Relaxed structures: P21/c Pb2O3(10-2) on P3221 SiO2(10-10)

1 cell of Pb2O3(10-2) on 3 of SiO2(10-10), with [010] along [0001]; the film is strained by +4.1% and −4.9% in the plane and +0.6% along its normal. The learned potential PET-MAD placed the film on the substrate, for up to three pairs of terminations. DFT then relaxed up to 6 Å on each side of the interface, with the rest of the substrate held and the rest of the film rigid, and the same atoms of each slab alone.

The interface (162 O, 48 Pb and 45 Si atoms), relaxed in r2SCAN+rVV10:
255
Lattice="0 5.3827 0 -14.622 0 0 0 0 57.6" pbc="T T F"
O -13.638 3.945 6.976
O -8.764 3.945 6.976
O -3.89 3.945 6.976
O -11.87 0.761 7.215
O -6.996 0.761 7.215
O -2.122 0.761 7.215
Si -13.154 5.165 7.766
Si -8.28 5.165 7.766
Si -3.406 5.165 7.766
Si -10.784 1.584 7.983
Si -5.91 1.584 7.983
Si -1.036 1.584 7.983
O -14.216 1.032 8.072
O -9.342 1.032 8.072
O -4.468 1.032 8.072
O -11.064 2.802 8.928
O -6.19 2.802 8.928
O -1.316 2.802 8.928
O -12.652 4.863 9.33
O -7.778 4.863 9.33
O -2.904 4.863 9.33
Si -11.986 3.586 10.025
Si -7.112 3.586 10.025
Si -2.238 3.586 10.025
O -12.996 2.469 10.6
O -8.122 2.469 10.6
O -3.248 2.469 10.6
O -11.05 4.16 11.212
O -6.176 4.16 11.212
O -1.302 4.16 11.212
O -10.09 1.18 11.735
O -5.216 1.18 11.735
O -0.342 1.18 11.735
Si -13.493 1.802 11.98
Si -8.619 1.802 11.98
Si -3.745 1.802 11.98
Si -11.053 0 12.28
Si -6.179 0 12.28
Si -1.305 0 12.28
O -12.53 0.604 12.506
O -7.656 0.604 12.506
O -2.782 0.604 12.506
O -13.515 2.984 13.075
O -8.641 2.984 13.075
O -3.767 2.984 13.075
O -10.51 4.779 13.673
O -5.636 4.779 13.673
O -0.762 4.779 13.673
Si -14.449 3.588 14.241
Si -9.575 3.588 14.241
Si -4.701 3.588 14.241
O -10.51 2.398 14.809
O -5.636 2.398 14.809
O -0.762 2.398 14.809
O -13.515 4.193 15.407
O -8.641 4.193 15.407
O -3.767 4.193 15.407
O -12.53 1.19 15.975
O -7.656 1.19 15.975
O -2.782 1.19 15.975
Si -11.053 1.794 16.201
Si -6.179 1.794 16.201
Si -1.305 1.794 16.201
Si -13.49 0 16.501
Si -8.616 0 16.501
Si -3.742 0 16.501
O -10.093 0.604 16.727
O -5.219 0.604 16.727
O -0.345 0.604 16.727
O -11.078 2.984 17.296
O -6.204 2.984 17.296
O -1.33 2.984 17.296
O -12.947 4.779 17.894
O -8.073 4.779 17.894
O -3.199 4.779 17.894
Si -12.012 3.588 18.462
Si -7.138 3.588 18.462
Si -2.264 3.588 18.462
O -12.947 2.398 19.03
O -8.073 2.398 19.03
O -3.199 2.398 19.03
O -11.078 4.193 19.628
O -6.204 4.193 19.628
O -1.33 4.193 19.628
O -10.093 1.19 20.196
O -5.219 1.19 20.196
O -0.345 1.19 20.196
Si -13.49 1.794 20.422
Si -8.616 1.794 20.422
Si -3.742 1.794 20.422
Si -11.053 0 20.722
Si -6.179 0 20.722
Si -1.305 0 20.722
O -12.53 0.604 20.948
O -7.656 0.604 20.948
O -2.782 0.604 20.948
O -13.515 2.984 21.517
O -8.641 2.984 21.517
O -3.767 2.984 21.517
O -10.507 4.793 22.116
O -5.632 4.784 22.112
O -0.758 4.761 22.11
Si -9.617 3.557 22.647
Si -14.444 3.577 22.701
Si -4.622 3.675 22.716
O -10.598 2.338 23.054
O -0.72 2.374 23.305
O -5.516 2.58 23.509
O -3.621 4.446 23.728
O -8.647 4.08 23.822
O -13.555 4.129 23.919
O -12.531 1.006 24.341
O -7.559 1.086 24.316
Si -11.09 1.702 24.449
O -2.707 1.427 24.614
Si -6.173 1.796 24.759
Si -1.164 1.9 24.786
Si -8.609 5.346 24.831
Si -3.634 0.148 24.932
O -10.09 0.55 24.946
Si -13.481 5.29 25.051
O -5.141 0.645 25.242
O -0.317 0.597 25.274
O -11.121 2.929 25.491
O -1.026 3.171 25.814
O -6.453 2.801 26.014
O -8.181 4.758 26.262
O -3.105 4.82 26.274
O -12.942 4.477 26.411
Si -12.109 3.038 26.772
O -8.871 2.147 26.904
Si -7.752 3.324 26.858
O -13.027 1.766 26.97
Si -1.981 3.857 26.95
O -2.866 2.626 27.523
O -1.354 4.817 28.142
O -11.265 3.327 28.166
O -7.449 3.625 28.428
Pb -12.359 0.174 28.519
Pb -4.902 4.178 28.597
Pb -9.413 2.003 28.913
O -4.413 0.876 29.345
Pb -2.474 1.553 29.265
O -7.461 1.116 29.503
O -0.45 2.259 29.558
O -10.112 0.214 29.726
O -3.029 3.434 30.281
Pb -1.007 4.22 30.268
Pb -8.097 4.668 30.277
O -13.709 5.013 30.469
O -6.074 3.965 30.7
O -9.303 2.979 30.868
Pb -5.896 1.727 31.081
O -1.983 0.576 31.181
Pb -13.526 1.777 31.236
O -8.18 0.07 32.309
O -0.695 3.331 32.306
Pb -4.109 4.555 32.269
Pb -11.356 4.362 32.39
O -11.165 1.153 32.995
Pb -1.915 1.742 33.098
Pb -9.152 1.802 33.053
O -3.894 2.415 33.076
O -14.355 0.944 33.254
O -7.117 2.579 33.272
O -9.699 3.632 33.997
O -2.373 5.284 34.005
Pb -7.617 4.438 34.2
Pb -0.3 4.466 34.2
O -12.89 3.828 34.258
O -5.595 5.077 34.256
Pb -12.694 1.663 34.883
Pb -5.388 1.851 34.886
O -8.681 0.775 34.993
O -1.346 2.749 34.994
O -0.202 0.057 36.175
O -7.536 3.465 36.175
Pb -3.498 4.364 36.283
Pb -10.811 4.546 36.281
O -3.289 1.138 36.91
O -10.614 2.39 36.917
Pb -8.585 1.749 36.97
Pb -1.265 1.777 36.969
O -6.508 0.932 37.164
O -13.803 2.584 37.172
O -1.836 3.632 37.897
O -9.133 5.284 37.905
Pb -14.376 4.438 38.1
Pb -7.059 4.466 38.1
O -5.027 3.828 38.158
O -12.354 5.077 38.157
Pb -4.831 1.663 38.783
Pb -12.147 1.851 38.787
O -0.819 0.775 38.894
O -8.105 2.749 38.895
O -6.961 0.057 40.076
O -14.295 3.465 40.076
Pb -10.257 4.364 40.184
Pb -2.948 4.546 40.181
O -10.048 1.138 40.811
O -2.752 2.39 40.817
Pb -0.722 1.749 40.87
Pb -8.024 1.777 40.87
O -13.267 0.932 41.065
O -5.94 2.584 41.072
O -8.595 3.632 41.798
O -1.27 5.284 41.806
Pb -6.513 4.438 42.001
Pb -13.818 4.466 42.001
O -11.786 3.828 42.059
O -4.491 5.077 42.057
Pb -11.59 1.663 42.684
Pb -4.284 1.851 42.688
O -7.577 0.775 42.795
O -0.242 2.749 42.796
O -13.72 0.057 43.976
O -6.432 3.465 43.976
Pb -2.394 4.364 44.085
Pb -9.707 4.546 44.082
O -2.185 1.138 44.711
O -9.51 2.39 44.718
Pb -7.481 1.749 44.771
Pb -0.161 1.777 44.77
O -5.404 0.932 44.966
O -12.699 2.584 44.973
O -0.715 3.629 45.687
O -8.035 5.282 45.692
O -3.941 3.826 45.902
Pb -13.266 4.445 45.886
Pb -5.965 4.461 45.887
O -11.246 5.087 45.906
Pb -3.718 1.669 46.53
Pb -11.028 1.859 46.536
O -14.276 0.788 46.737
O -6.972 2.738 46.739
O -5.777 0.167 47.787
O -13.088 3.36 47.789
Pb -9.061 4.37 48.084
Pb -1.748 4.54 48.076
O -1.568 2.351 48.745
O -8.875 1.174 48.759
Pb -14.131 1.712 48.769
Pb -6.816 1.813 48.772
O -11.954 0.818 48.961
O -4.637 2.709 48.952
O -0.024 5.213 49.548
O -7.328 3.695 49.554
Pb -12.616 4.327 49.668
Pb -5.303 4.582 49.666
O -10.571 3.736 49.836
O -3.258 5.173 49.828
Pb -10.339 1.609 50.458
Pb -3.026 1.917 50.451
O -6.097 0.879 50.579
O -13.423 2.653 50.575

The strained slab of P21/c Pb2O3(10-2) alone (72 O and 48 Pb atoms), relaxed in r2SCAN+rVV10:
120
Lattice="0 5.3827 0 -14.622 0 0 0 0 35.84" pbc="T T F"
O -5.611 3.03 6.848
O -12.911 4.801 6.849
Pb -9.882 3.77 6.961
Pb -2.573 4.063 6.953
O -10.085 0.504 7.583
O -2.777 1.947 7.575
Pb -12.126 1.097 7.76
Pb -4.819 1.354 7.755
O -6.845 0.48 7.861
O -14.151 1.97 7.858
O -11.467 2.966 8.476
O -4.157 4.868 8.466
O -8.393 3.32 8.649
Pb -13.649 3.858 8.638
Pb -6.339 3.975 8.641
O -1.08 4.513 8.637
Pb -8.578 1.145 9.323
Pb -1.27 1.303 9.315
O -12.6 0.128 9.628
O -5.289 2.322 9.626
O -13.806 2.946 10.671
O -6.49 4.888 10.672
Pb -3.23 3.814 10.868
Pb -10.549 4.018 10.873
O -3.458 0.584 11.488
Pb -12.793 1.219 11.522
Pb -5.473 1.234 11.522
O -10.777 1.869 11.501
O -0.237 0.406 11.718
O -7.54 2.04 11.725
O -4.906 3.096 12.431
O -12.231 4.748 12.439
Pb -14.305 3.929 12.634
Pb -6.988 3.902 12.634
O -1.715 3.291 12.692
O -9.01 4.541 12.69
Pb -1.911 1.127 13.317
Pb -9.217 1.315 13.321
O -5.923 0.239 13.428
O -13.259 2.213 13.429
O -7.069 2.929 14.61
O -14.403 4.904 14.609
Pb -11.107 3.828 14.718
Pb -3.794 4.01 14.715
O -11.316 0.602 15.345
Pb -13.34 1.241 15.404
Pb -6.02 1.213 15.404
O -3.991 1.854 15.351
O -8.097 0.396 15.599
O -0.802 2.048 15.606
O -12.769 3.096 16.331
O -5.472 4.748 16.34
Pb -7.546 3.929 16.535
Pb -0.229 3.902 16.535
O -9.578 3.291 16.593
O -2.251 4.541 16.591
Pb -9.774 1.127 17.217
Pb -2.458 1.315 17.221
O -13.786 0.239 17.328
O -6.5 2.213 17.329
O -0.31 2.929 18.51
O -7.644 4.904 18.51
Pb -4.348 3.828 18.618
Pb -11.657 4.01 18.615
O -4.557 0.602 19.245
Pb -13.883 1.213 19.305
Pb -6.581 1.241 19.304
O -11.854 1.854 19.252
O -1.338 0.396 19.499
O -8.665 2.048 19.506
O -6.01 3.096 20.232
O -13.335 4.748 20.24
Pb -8.092 3.902 20.435
Pb -0.787 3.929 20.435
O -2.819 3.291 20.493
O -10.114 4.541 20.492
Pb -3.015 1.127 21.118
Pb -10.321 1.315 21.122
O -7.028 0.239 21.229
O -14.363 2.213 21.23
O -8.173 2.929 22.411
O -0.885 4.904 22.41
Pb -12.211 3.828 22.519
Pb -4.898 4.01 22.516
O -12.42 0.602 23.146
Pb -14.444 1.241 23.205
Pb -7.124 1.213 23.205
O -5.095 1.854 23.152
O -9.201 0.396 23.4
O -1.906 2.048 23.407
O -13.89 3.093 24.121
O -6.57 4.746 24.126
O -10.664 3.29 24.336
Pb -8.64 3.925 24.322
Pb -1.339 3.909 24.32
O -3.359 4.55 24.34
Pb -10.887 1.133 24.964
Pb -3.577 1.323 24.97
O -0.329 0.252 25.171
O -7.633 2.202 25.173
O -1.517 2.824 26.224
O -8.828 5.014 26.222
Pb -5.544 3.834 26.518
Pb -12.857 4.004 26.51
O -5.73 0.638 27.193
Pb -0.475 1.175 27.203
Pb -7.789 1.277 27.206
O -13.037 1.814 27.18
O -2.652 0.282 27.395
O -9.968 2.173 27.386
O -7.277 3.159 27.988
O -14.581 4.677 27.982
Pb -1.989 3.791 28.102
Pb -9.302 4.046 28.1
O -4.034 3.199 28.27
O -11.348 4.636 28.263
Pb -4.266 1.073 28.893
Pb -11.579 1.381 28.885
O -8.508 0.343 29.013
O -1.182 2.117 29.01

The interface (162 O, 48 Pb and 45 Si atoms), relaxed in r2SCAN+rVV10:
255
Lattice="0 5.3827 0 -14.622 0 0 0 0 57.6" pbc="T T F"
O -10.149 4.505 6.524
O -5.275 4.505 6.524
O -0.401 4.505 6.524
Si -9.779 3.753 7.775
Si -4.905 3.753 7.775
Si -0.031 3.753 7.775
O -10.487 2.419 8.317
O -5.613 2.419 8.317
O -0.739 2.419 8.317
O -13.547 4.196 8.871
O -8.673 4.196 8.871
O -3.799 4.196 8.871
O -12.494 1.178 9.461
O -7.62 1.178 9.461
O -2.746 1.178 9.461
Si -11.027 1.794 9.706
Si -6.153 1.794 9.706
Si -1.279 1.794 9.706
Si -13.462 5.38 9.982
Si -8.588 5.38 9.982
Si -3.714 5.38 9.982
O -10.067 0.599 10.213
O -5.193 0.599 10.213
O -0.319 0.599 10.213
O -11.06 2.972 10.809
O -6.186 2.972 10.809
O -1.312 2.972 10.809
O -12.926 4.76 11.366
O -8.052 4.76 11.366
O -3.178 4.76 11.366
Si -12.003 3.579 11.969
Si -7.129 3.579 11.969
Si -2.255 3.579 11.969
O -12.946 2.396 12.533
O -8.072 2.396 12.533
O -3.198 2.396 12.533
O -11.078 4.193 13.134
O -6.204 4.193 13.134
O -1.33 4.193 13.134
O -10.093 1.19 13.702
O -5.219 1.19 13.702
O -0.345 1.19 13.702
Si -13.49 1.794 13.928
Si -8.616 1.794 13.928
Si -3.742 1.794 13.928
Si -11.053 0 14.228
Si -6.179 0 14.228
Si -1.305 0 14.228
O -12.53 0.604 14.454
O -7.656 0.604 14.454
O -2.782 0.604 14.454
O -13.515 2.984 15.022
O -8.641 2.984 15.022
O -3.767 2.984 15.022
O -10.51 4.779 15.62
O -5.636 4.779 15.62
O -0.762 4.779 15.62
Si -14.449 3.588 16.189
Si -9.575 3.588 16.189
Si -4.701 3.588 16.189
O -10.51 2.398 16.757
O -5.636 2.398 16.757
O -0.762 2.398 16.757
O -13.515 4.193 17.355
O -8.641 4.193 17.355
O -3.767 4.193 17.355
O -12.53 1.19 17.923
O -7.656 1.19 17.923
O -2.782 1.19 17.923
Si -11.053 1.794 18.149
Si -6.179 1.794 18.149
Si -1.305 1.794 18.149
Si -13.49 0 18.449
Si -8.616 0 18.449
Si -3.742 0 18.449
O -10.093 0.604 18.675
O -5.219 0.604 18.675
O -0.345 0.604 18.675
O -11.078 2.984 19.243
O -6.204 2.984 19.243
O -1.33 2.984 19.243
O -12.947 4.779 19.841
O -8.073 4.779 19.841
O -3.199 4.779 19.841
Si -12.012 3.588 20.41
Si -7.138 3.588 20.41
Si -2.264 3.588 20.41
O -12.947 2.398 20.978
O -8.073 2.398 20.978
O -3.199 2.398 20.978
O -11.078 4.193 21.576
O -6.204 4.193 21.576
O -1.33 4.193 21.576
O -10.093 1.19 22.144
O -5.219 1.19 22.144
O -0.345 1.19 22.144
Si -13.49 1.794 22.37
Si -8.616 1.794 22.37
Si -3.742 1.794 22.37
Si -6.171 0.001 22.659
Si -11.069 5.377 22.662
Si -1.278 5.378 22.686
O -7.644 0.604 22.849
O -12.54 0.599 22.888
O -2.765 0.604 22.885
O -13.447 3.018 23.418
O -8.628 2.952 23.486
O -3.882 2.859 23.611
O -10.604 4.68 24.031
O -5.596 4.823 24.058
O -0.663 4.806 24.064
Si -14.343 3.606 24.624
Si -9.423 3.768 24.625
Si -4.599 3.76 24.745
O -0.68 2.405 25.12
O -8.341 4.842 25.179
O -3.413 4.571 25.535
O -10.034 2.698 25.69
O -13.369 4.049 25.832
O -5.424 2.994 25.908
O -11.992 0.791 26.078
Si -8.089 0.119 26.633
O -2.418 1.343 26.69
Si -10.741 1.613 26.69
Si -0.878 1.939 26.662
Si -3.438 0.152 26.809
O -7.283 1.512 26.772
Si -13.136 5.284 26.859
O -14.53 0.702 26.979
O -9.593 0.505 27.151
Si -6.46 2.871 27.166
O -7.417 4.202 27.369
O -4.786 0.367 27.571
O -0.762 3.152 27.667
O -11.321 2.363 27.979
O -12.659 4.946 28.393
O -5.753 2.835 28.635
Pb -2.415 3.891 28.838
Pb -9.795 3.901 29.165
Pb -4.833 1.142 29.657
Pb -12.068 1.258 29.705
O -2.851 1.924 29.654
O -6.869 0.392 29.899
O -14.101 1.97 29.868
O -10.19 0.525 30.115
O -1.046 4.486 30.519
O -11.591 3.163 30.646
O -4.274 4.688 30.567
Pb -13.639 3.844 30.703
Pb -6.314 3.927 30.769
O -8.286 3.245 30.935
Pb -1.228 1.26 31.322
O -12.793 0.21 31.548
Pb -8.483 1.094 31.579
O -5.3 2.2 31.552
O -13.868 2.936 32.721
O -6.423 4.878 32.77
Pb -3.219 3.803 32.871
Pb -10.555 4.023 32.865
O -3.406 0.581 33.49
Pb -12.793 1.217 33.537
O -10.776 1.849 33.485
Pb -5.416 1.231 33.559
O -0.232 0.404 33.745
O -7.492 2.025 33.8
O -4.89 3.097 34.466
O -12.215 4.749 34.474
O -1.699 3.292 34.727
Pb -14.289 3.93 34.669
Pb -6.972 3.903 34.669
O -8.994 4.542 34.725
Pb -1.895 1.128 35.352
Pb -9.201 1.316 35.355
O -5.907 0.24 35.462
O -13.243 2.214 35.463
O -7.053 2.93 36.644
O -14.387 4.905 36.644
Pb -3.778 4.011 36.75
Pb -11.091 3.829 36.752
O -11.3 0.603 37.379
Pb -13.324 1.242 37.438
Pb -6.004 1.214 37.439
O -3.975 1.855 37.386
O -8.081 0.397 37.633
O -0.786 2.049 37.641
O -12.753 3.097 38.366
O -5.456 4.749 38.374
O -9.562 3.292 38.627
Pb -7.53 3.93 38.569
Pb -0.213 3.903 38.569
O -2.235 4.542 38.626
Pb -9.758 1.128 39.252
Pb -2.442 1.316 39.256
O -13.77 0.24 39.363
O -6.484 2.214 39.364
O -0.294 2.93 40.545
O -7.628 4.905 40.545
Pb -4.332 3.829 40.653
Pb -11.641 4.011 40.65
O -4.541 0.603 41.28
Pb -13.867 1.214 41.34
Pb -6.565 1.242 41.339
O -11.838 1.855 41.286
O -1.322 0.397 41.534
O -8.649 2.049 41.541
O -5.994 3.097 42.267
O -13.319 4.749 42.275
O -2.803 3.292 42.528
Pb -8.076 3.903 42.47
Pb -0.771 3.93 42.47
O -10.098 4.542 42.526
Pb -2.999 1.128 43.153
Pb -10.305 1.316 43.157
O -7.012 0.24 43.264
O -14.347 2.214 43.265
O -8.157 2.93 44.445
O -0.869 4.905 44.445
Pb -12.195 3.829 44.554
Pb -4.882 4.011 44.551
O -12.404 0.603 45.18
Pb -14.428 1.242 45.239
Pb -7.108 1.214 45.24
O -5.079 1.855 45.187
O -9.185 0.397 45.435
O -1.89 2.049 45.442
O -13.874 3.094 46.156
O -6.554 4.747 46.161
O -10.648 3.291 46.371
Pb -8.624 3.926 46.356
Pb -1.323 3.91 46.355
O -3.343 4.551 46.375
Pb -10.871 1.134 46.999
Pb -3.561 1.324 47.005
O -0.313 0.253 47.206
O -7.617 2.203 47.208
O -1.501 2.825 48.258
O -8.812 5.015 48.256
Pb -12.841 4.005 48.545
Pb -5.528 3.835 48.553
O -5.714 0.639 49.228
Pb -0.459 1.177 49.238
Pb -7.773 1.278 49.241
O -13.021 1.815 49.214
O -2.636 0.283 49.43
O -9.952 2.174 49.421
O -7.261 3.16 50.023
O -14.565 4.678 50.017
Pb -1.973 3.792 50.137
Pb -9.286 4.047 50.135
O -4.018 3.201 50.305
O -11.332 4.638 50.297
Pb -4.25 1.074 50.927
Pb -11.563 1.382 50.92
O -8.492 0.344 51.048
O -1.166 2.118 51.044
